Relaxed structures from a DFT study of the etch step HBr(g) → Br (on 1 Ru) + H (on 1 O) (HBr splitting its H-Br bond, starting over Ru and O) on Ru(0001), with a quarter layer of O in hcp hollows (2×2)

They can include metastable forms and reference structures, such as a clean host or a free molecule. Learned potentials proposed many of the starting structures, and made any amorphous part.

A slab (O4Ru64), relaxed in r2SCAN+rVV10 with the first 32 atoms held:
68
Lattice="10.788 0 0 -5.394 9.3427 0 0 0 22.5" pbc="T T F"
Ru 0 1.557 6
Ru 2.697 1.557 6
Ru 5.394 1.557 6
Ru 8.091 1.557 6
Ru -1.348 3.893 6
Ru 1.349 3.893 6
Ru 4.046 3.893 6
Ru 6.743 3.893 6
Ru -2.697 6.229 6
Ru 0 6.229 6
Ru 2.697 6.229 6
Ru 5.394 6.229 6
Ru -4.045 8.564 6
Ru -1.348 8.564 6
Ru 1.349 8.564 6
Ru 4.046 8.564 6
Ru 1.349 0.779 8.126
Ru 4.045 0.779 8.126
Ru 6.743 0.779 8.126
Ru 9.44 0.779 8.126
Ru 0 3.114 8.126
Ru 2.697 3.114 8.126
Ru 5.394 3.114 8.126
Ru 8.091 3.114 8.126
Ru -1.348 5.45 8.126
Ru 1.349 5.45 8.126
Ru 4.046 5.45 8.126
Ru 6.743 5.45 8.126
Ru -2.697 7.786 8.126
Ru 0 7.786 8.126
Ru 2.697 7.786 8.126
Ru 5.394 7.786 8.126
Ru -0.005 1.56 10.218
Ru 5.389 1.56 10.218
Ru -2.702 6.232 10.218
Ru 2.692 6.231 10.218
Ru 2.693 1.528 10.278
Ru 8.088 1.529 10.279
Ru -1.326 3.911 10.278
Ru 1.321 3.908 10.278
Ru 4.068 3.91 10.279
Ru 6.715 3.909 10.278
Ru -0.004 6.2 10.278
Ru 5.39 6.2 10.278
Ru -4.022 8.581 10.278
Ru -1.376 8.58 10.278
Ru 1.372 8.582 10.278
Ru 4.018 8.58 10.278
Ru 2.694 3.116 12.275
Ru 8.088 3.116 12.274
Ru -0.003 7.787 12.274
Ru 5.391 7.787 12.274
Ru 1.424 0.735 12.371
Ru 3.963 0.735 12.372
Ru 6.819 0.735 12.372
Ru 9.357 0.734 12.372
Ru -0.003 3.208 12.372
Ru 5.391 3.209 12.372
Ru -1.273 5.406 12.372
Ru 1.265 5.405 12.372
Ru 4.121 5.407 12.372
Ru 6.66 5.406 12.372
Ru -2.7 7.88 12.372
Ru 2.694 7.879 12.372
O -0.004 1.559 13.499
O 5.39 1.56 13.499
O -2.7 6.231 13.499
O 2.693 6.231 13.499
